Relaxed structures: P63/mmc K3P(10-10) on R3m BaTiO3(11-20)

2 cells of K3P(10-10) on 5 of BaTiO3(11-20), with [1-210] along [1-102]; the film is strained by +0.5% and +0.2% in the plane and −0.1% along its normal. The learned potential PET-MAD placed the film on the substrate, for up to three pairs of terminations. DFT then relaxed up to 6 Å on each side of the interface, with the rest of the substrate held and the rest of the film rigid, and the same atoms of each slab alone.

The interface (35 Ba, 60 K, 105 O, 20 P and 35 Ti atoms), relaxed in r2SCAN+rVV10:
255
Lattice="0.0153 5.6645 0 -20.0078 0 0 0 0 60.48" pbc="T T F"
O -18.033 4.232 7.685
O -14.031 4.232 7.685
O -10.03 4.232 7.685
O -6.028 4.232 7.685
O -2.027 4.232 7.685
Ba -16.01 5.642 8.717
Ba -12.009 5.642 8.717
Ba -8.007 5.642 8.717
Ba -4.006 5.642 8.717
Ba -0.004 5.642 8.717
O -16.047 2.667 8.86
O -12.046 2.667 8.86
O -8.044 2.667 8.86
O -4.043 2.667 8.86
O -0.041 2.667 8.86
Ti -18.003 3.031 8.94
Ti -14.002 3.031 8.94
Ti -10 3.031 8.94
Ti -5.999 3.031 8.94
Ti -1.997 3.031 8.94
O -18.05 1.244 10.2
O -14.049 1.244 10.2
O -10.047 1.244 10.2
O -6.046 1.244 10.2
O -2.044 1.244 10.2
O -18.037 4.158 10.351
O -14.036 4.158 10.351
O -10.034 4.158 10.351
O -6.033 4.158 10.351
O -2.031 4.158 10.351
Ti -17.95 0.079 11.658
Ti -13.948 0.079 11.658
Ti -9.947 0.079 11.658
Ti -5.945 0.079 11.658
Ti -1.944 0.079 11.658
Ba -16.002 2.823 11.715
Ba -12 2.823 11.715
Ba -7.998 2.823 11.715
Ba -3.997 2.823 11.715
Ba 0.005 2.823 11.715
O -16.067 5.612 11.662
O -12.066 5.612 11.662
O -8.064 5.612 11.662
O -4.062 5.612 11.662
O -0.061 5.612 11.662
O -18.046 1.338 13.08
O -14.045 1.338 13.08
O -10.043 1.338 13.08
O -6.042 1.338 13.08
O -2.04 1.338 13.08
O -18.039 4.17 13.115
O -14.037 4.17 13.115
O -10.036 4.17 13.115
O -6.034 4.17 13.115
O -2.033 4.17 13.115
O -16.067 2.771 14.511
O -12.065 2.771 14.511
O -8.064 2.771 14.511
O -4.062 2.771 14.511
O -0.06 2.771 14.511
Ti -17.961 2.886 14.511
Ti -13.959 2.886 14.511
Ti -9.958 2.886 14.511
Ti -5.956 2.886 14.511
Ti -1.955 2.886 14.511
Ba -15.993 5.661 14.511
Ba -11.992 5.661 14.511
Ba -7.99 5.661 14.511
Ba -3.989 5.661 14.511
Ba 0.013 5.661 14.511
O -18.046 1.338 15.941
O -14.045 1.338 15.941
O -10.043 1.338 15.941
O -6.042 1.338 15.941
O -2.04 1.338 15.941
O -18.039 4.17 15.906
O -14.037 4.17 15.906
O -10.036 4.17 15.906
O -6.034 4.17 15.906
O -2.033 4.17 15.906
Ti -17.969 0.054 17.337
Ti -13.967 0.054 17.337
Ti -9.966 0.054 17.337
Ti -5.964 0.054 17.337
Ti -1.962 0.054 17.337
Ba -16.001 2.829 17.337
Ba -12 2.829 17.337
Ba -7.998 2.829 17.337
Ba -3.997 2.829 17.337
Ba 0.005 2.829 17.337
O -16.059 5.604 17.337
O -12.057 5.604 17.337
O -8.056 5.604 17.337
O -4.054 5.604 17.337
O -0.053 5.604 17.337
O -18.046 1.338 18.733
O -14.045 1.338 18.733
O -10.043 1.338 18.733
O -6.042 1.338 18.733
O -2.04 1.338 18.733
O -18.039 4.17 18.768
O -14.037 4.17 18.768
O -10.036 4.17 18.768
O -6.034 4.17 18.768
O -2.033 4.17 18.768
O -16.067 2.771 20.164
O -12.065 2.771 20.164
O -8.064 2.771 20.164
O -4.062 2.771 20.164
O -0.06 2.771 20.164
Ti -17.961 2.886 20.164
Ti -13.959 2.886 20.164
Ti -9.958 2.886 20.164
Ti -5.956 2.886 20.164
Ti -1.955 2.886 20.164
Ba -15.993 5.661 20.164
Ba -11.992 5.661 20.164
Ba -7.99 5.661 20.164
Ba -3.989 5.661 20.164
Ba 0.013 5.661 20.164
O -18.038 1.339 21.625
O -14.031 1.341 21.648
O -2.036 1.345 21.649
O -18.037 4.166 21.568
O -14.028 4.173 21.575
O -10.028 4.171 21.586
O -6.03 4.169 21.586
O -2.032 4.174 21.576
O -10.033 1.34 21.671
O -6.032 1.338 21.668
Ba -16.02 2.777 22.95
Ba 0.008 2.778 22.945
Ti -17.985 0.033 22.973
Ti -13.968 0.017 22.978
Ti -9.995 0.029 23.012
Ti -5.96 0.031 23.014
Ti -1.993 0.018 22.977
Ba -12.005 2.777 22.983
Ba -8.003 2.783 22.965
Ba -4.007 2.779 22.982
O -16.05 5.575 23.014
O -12.048 5.575 23.031
O -4.036 5.577 23.03
O -0.049 5.578 23.017
O -8.051 5.586 23.073
O -18.031 4.119 24.358
O -14.043 4.112 24.361
O -10.032 4.106 24.394
O -6.016 4.111 24.391
O -2.007 4.106 24.364
O -18.05 1.197 24.463
O -14.055 1.188 24.509
O -6.014 1.192 24.549
O -2.044 1.183 24.52
O -10.077 1.187 24.559
Ti -14.036 2.889 25.69
Ti -9.984 2.923 25.744
Ti -6 2.932 25.747
Ti -1.952 2.889 25.692
Ti -18.012 2.95 25.736
O -19.992 2.572 25.776
O -16.11 2.568 25.781
O -8.043 2.612 25.796
Ba -16.015 5.573 25.8
Ba -8.008 5.561 25.837
Ba -0.004 5.576 25.794
O -12.079 2.609 25.862
O -4.031 2.615 25.865
Ba -12.069 5.547 26.02
Ba -3.945 5.552 26.031
O -14.199 3.957 27.07
O -1.893 3.963 27.074
O -18.045 4.136 27.077
O -10.047 4.054 27.118
O -6.036 4.072 27.115
K -12.267 2.961 28.564
K -3.816 2.973 28.567
K -16.094 4.074 29.061
K 0.005 4.1 29.07
K -9.693 5.019 29.673
K -6.372 5.09 29.683
P -12.858 0.064 29.947
P -3.234 0.077 29.946
K -14.847 2.092 31.504
K -1.245 2.102 31.5
P -8.04 2.426 31.559
P -18.049 2.525 31.562
K -11.277 2.333 31.727
K -4.808 2.361 31.731
K -18.047 5.308 32.897
K -13.114 5.181 33.119
K -2.969 5.19 33.12
K -8.045 5.253 33.108
K -19.748 2.408 34.785
K -16.359 2.395 34.785
P -13.051 2.399 34.759
K -9.744 2.408 34.785
K -6.355 2.395 34.785
P -3.047 2.399 34.759
P -18.046 5.237 36.431
K -14.74 5.241 36.405
K -11.35 5.223 36.406
P -8.042 5.237 36.431
K -4.736 5.241 36.405
K -1.346 5.223 36.406
K -18.063 2.404 38.043
K -13.058 2.398 38.026
K -8.059 2.404 38.043
K -3.055 2.398 38.026
P -13.043 5.231 39.638
P -3.04 5.231 39.638
K -19.74 5.24 39.664
K -16.351 5.228 39.664
K -9.736 5.24 39.664
K -6.347 5.228 39.664
P -18.054 2.405 41.31
K -14.748 2.409 41.284
K -11.358 2.391 41.285
P -8.05 2.405 41.31
K -4.744 2.409 41.284
K -1.354 2.391 41.285
K -18.055 5.236 42.922
K -13.051 5.23 42.905
K -8.052 5.236 42.922
K -3.047 5.23 42.905
K -19.748 2.408 44.543
K -16.359 2.395 44.543
P -13.051 2.399 44.517
K -9.744 2.408 44.543
K -6.355 2.395 44.543
P -3.047 2.399 44.517
P -18.046 5.237 46.189
K -14.74 5.241 46.163
K -11.35 5.223 46.163
P -8.042 5.237 46.189
K -4.736 5.241 46.163
K -1.346 5.223 46.163
K -18.072 2.406 47.734
K -8.069 2.406 47.734
K -13.064 2.395 47.876
K -3.06 2.395 47.876
K -19.763 5.242 49.39
K -16.35 5.235 49.374
K -9.759 5.242 49.39
K -6.346 5.235 49.374
P -13.059 5.23 49.533
P -3.055 5.23 49.533
P -18.066 2.408 50.938
P -8.062 2.408 50.938
K -14.827 2.398 51.162
K -11.298 2.417 51.173
K -4.823 2.398 51.162
K -1.294 2.417 51.173
K -18.038 5.243 52.696
K -8.034 5.243 52.696

The strained slab of P63/mmc K3P(10-10) alone (60 K and 20 P atoms), relaxed in r2SCAN+rVV10:
80
Lattice="0.0153 5.6645 0 -20.0078 0 0 0 0 38.4" pbc="T T F"
K -13.031 2.432 6.98
K -3.027 2.432 6.98
K -19.804 5.246 8.507
K -9.8 5.246 8.507
K -16.274 5.272 8.5
K -6.27 5.272 8.5
P -13.038 5.26 8.736
P -3.034 5.26 8.736
P -18.05 2.424 10.136
P -8.046 2.424 10.136
K -14.753 2.431 10.286
K -11.338 2.421 10.298
K -4.749 2.431 10.286
K -1.334 2.421 10.298
K -18.046 5.254 11.795
K -8.042 5.254 11.795
K -13.053 5.257 11.94
K -3.049 5.257 11.94
K -19.735 2.433 13.51
K -16.346 2.421 13.51
P -13.039 2.424 13.484
K -9.732 2.433 13.51
K -6.343 2.421 13.51
P -3.035 2.424 13.484
K -11.338 5.248 15.13
K -1.334 5.248 15.13
K -14.728 5.267 15.13
K -4.724 5.267 15.13
P -18.034 5.263 15.156
P -8.03 5.263 15.156
K -18.051 2.429 16.768
K -13.046 2.424 16.75
K -8.047 2.429 16.768
K -3.042 2.424 16.75
K -19.728 5.266 18.389
K -16.339 5.253 18.389
P -13.031 5.256 18.363
K -9.724 5.266 18.389
K -6.335 5.253 18.389
P -3.027 5.256 18.363
P -18.041 2.431 20.035
K -14.735 2.434 20.009
K -11.345 2.416 20.009
P -8.037 2.431 20.035
K -4.731 2.434 20.009
K -1.341 2.416 20.009
K -18.043 5.262 21.647
K -13.038 5.256 21.629
K -8.039 5.262 21.647
K -3.034 5.256 21.629
P -13.039 2.424 23.242
P -3.035 2.424 23.242
K -19.735 2.433 23.268
K -16.346 2.421 23.268
K -9.732 2.433 23.268
K -6.343 2.421 23.268
K -11.338 5.248 24.888
K -1.334 5.248 24.888
P -18.034 5.263 24.913
K -14.728 5.267 24.888
P -8.03 5.263 24.913
K -4.724 5.267 24.888
K -18.06 2.431 26.458
K -8.056 2.431 26.458
K -13.052 2.421 26.6
K -3.048 2.421 26.6
K -19.75 5.268 28.114
K -16.337 5.261 28.099
K -9.747 5.268 28.114
K -6.333 5.261 28.099
P -13.046 5.256 28.258
P -3.042 5.256 28.258
P -18.054 2.433 29.663
P -8.05 2.433 29.663
K -14.815 2.423 29.886
K -11.285 2.442 29.898
K -4.811 2.423 29.886
K -1.282 2.442 29.898
K -18.026 5.269 31.42
K -8.022 5.269 31.42
